Relaxed structures: Ag(111) on Al2O3(01−12) (corundum structure)

The metal film is strained to fit the substrate, and the learned potential PET-MAD placed it. DFT then relaxed the substrate's upper half and the film's two nearest planes, with the rest of the film rigid.

The substrate's slab alone (36 Al and 54 O atoms), relaxed in r2SCAN+rVV10:
90
Lattice="0 5.1205 0 -14.2563 0 0 0 0 29.5027" pbc="T T F"
O -13.491 1.453 5.5
O -8.739 1.453 5.5
O -3.987 1.453 5.5
O -12.646 4.013 5.5
O -7.894 4.013 5.5
O -3.142 4.013 5.5
Al -12.015 0.559 5.905
Al -7.263 0.559 5.905
Al -2.511 0.559 5.905
Al -14.122 3.12 5.905
Al -9.37 3.12 5.905
Al -4.618 3.12 5.905
O -10.951 2.035 6.42
O -6.199 2.035 6.42
O -1.447 2.035 6.42
O -10.434 4.595 6.42
O -5.682 4.595 6.42
O -0.93 4.595 6.42
Al -9.52 0.916 7.186
Al -4.768 0.916 7.186
Al -0.016 0.916 7.186
Al -11.865 3.477 7.186
Al -7.113 3.477 7.186
Al -2.361 3.477 7.186
O -12.614 0.176 7.635
O -7.862 0.176 7.635
O -3.11 0.176 7.635
O -13.524 2.736 7.635
O -8.771 2.736 7.635
O -4.019 2.736 7.635
O -10.242 1.002 8.912
O -5.49 1.002 8.912
O -0.738 1.002 8.912
O -11.143 3.562 8.912
O -6.391 3.562 8.912
O -1.639 3.562 8.912
Al -11.883 0.23 9.304
Al -7.13 0.23 9.304
Al -2.378 0.23 9.304
Al -14.255 2.791 9.304
Al -9.502 2.791 9.304
Al -4.75 2.791 9.304
O -12.8 1.672 9.998
O -8.048 1.672 9.998
O -3.296 1.672 9.998
O -13.336 4.233 9.999
O -8.584 4.233 9.999
O -3.832 4.233 9.999
Al -14.255 0.554 10.691
Al -9.502 0.554 10.691
Al -4.75 0.554 10.691
Al -11.882 3.115 10.691
Al -7.13 3.115 10.691
Al -2.378 3.115 10.691
O -10.242 2.343 11.082
O -5.49 2.343 11.082
O -0.738 2.343 11.082
O -11.143 4.903 11.082
O -6.391 4.903 11.082
O -1.639 4.903 11.082
O -13.524 0.609 12.359
O -8.772 0.609 12.359
O -4.02 0.609 12.359
O -12.613 3.169 12.359
O -7.861 3.169 12.359
O -3.109 3.169 12.359
Al -9.52 2.429 12.808
Al -4.768 2.429 12.808
Al -0.016 2.429 12.808
Al -11.865 4.989 12.808
Al -7.113 4.989 12.808
Al -2.361 4.989 12.808
O -10.951 1.31 13.573
O -6.199 1.31 13.573
O -1.447 1.31 13.573
O -10.434 3.87 13.573
O -5.682 3.87 13.573
O -0.93 3.87 13.573
Al -14.122 0.226 14.088
Al -9.37 0.226 14.088
Al -4.618 0.226 14.088
Al -12.015 2.786 14.088
Al -7.263 2.786 14.088
Al -2.511 2.786 14.088
O -13.491 1.893 14.493
O -8.739 1.893 14.493
O -3.987 1.893 14.493
O -12.646 4.453 14.493
O -7.894 4.453 14.493
O -3.142 4.453 14.493

The strained film alone (40 Ag atoms), relaxed in r2SCAN+rVV10:
40
Lattice="0 5.1205 0 -14.2563 0 0 0 0 29.5027" pbc="T T F"
Ag -13.829 2.504 16.779
Ag -10.977 2.504 16.779
Ag -8.126 2.504 16.779
Ag -5.275 2.504 16.779
Ag -2.424 2.504 16.779
Ag -12.403 5.064 16.779
Ag -9.552 5.064 16.779
Ag -6.7 5.064 16.779
Ag -3.849 5.064 16.779
Ag -0.998 5.064 16.779
Ag -12.402 1.605 19.104
Ag -9.551 1.605 19.104
Ag -6.7 1.605 19.104
Ag -3.849 1.605 19.104
Ag -0.997 1.605 19.104
Ag -13.828 4.165 19.104
Ag -10.977 4.165 19.104
Ag -8.125 4.165 19.104
Ag -5.274 4.165 19.104
Ag -2.423 4.165 19.104
Ag -13.826 0.701 21.427
Ag -10.974 0.701 21.427
Ag -8.123 0.701 21.427
Ag -5.272 0.701 21.427
Ag -2.42 0.701 21.427
Ag -12.4 3.262 21.427
Ag -9.549 3.262 21.427
Ag -6.697 3.262 21.427
Ag -3.846 3.262 21.427
Ag -0.995 3.262 21.427
Ag -13.825 2.408 23.78
Ag -10.974 2.408 23.78
Ag -8.123 2.408 23.78
Ag -5.272 2.408 23.78
Ag -2.42 2.408 23.78
Ag -12.4 4.968 23.78
Ag -9.549 4.968 23.78
Ag -6.697 4.968 23.78
Ag -3.846 4.968 23.78
Ag -0.995 4.968 23.78
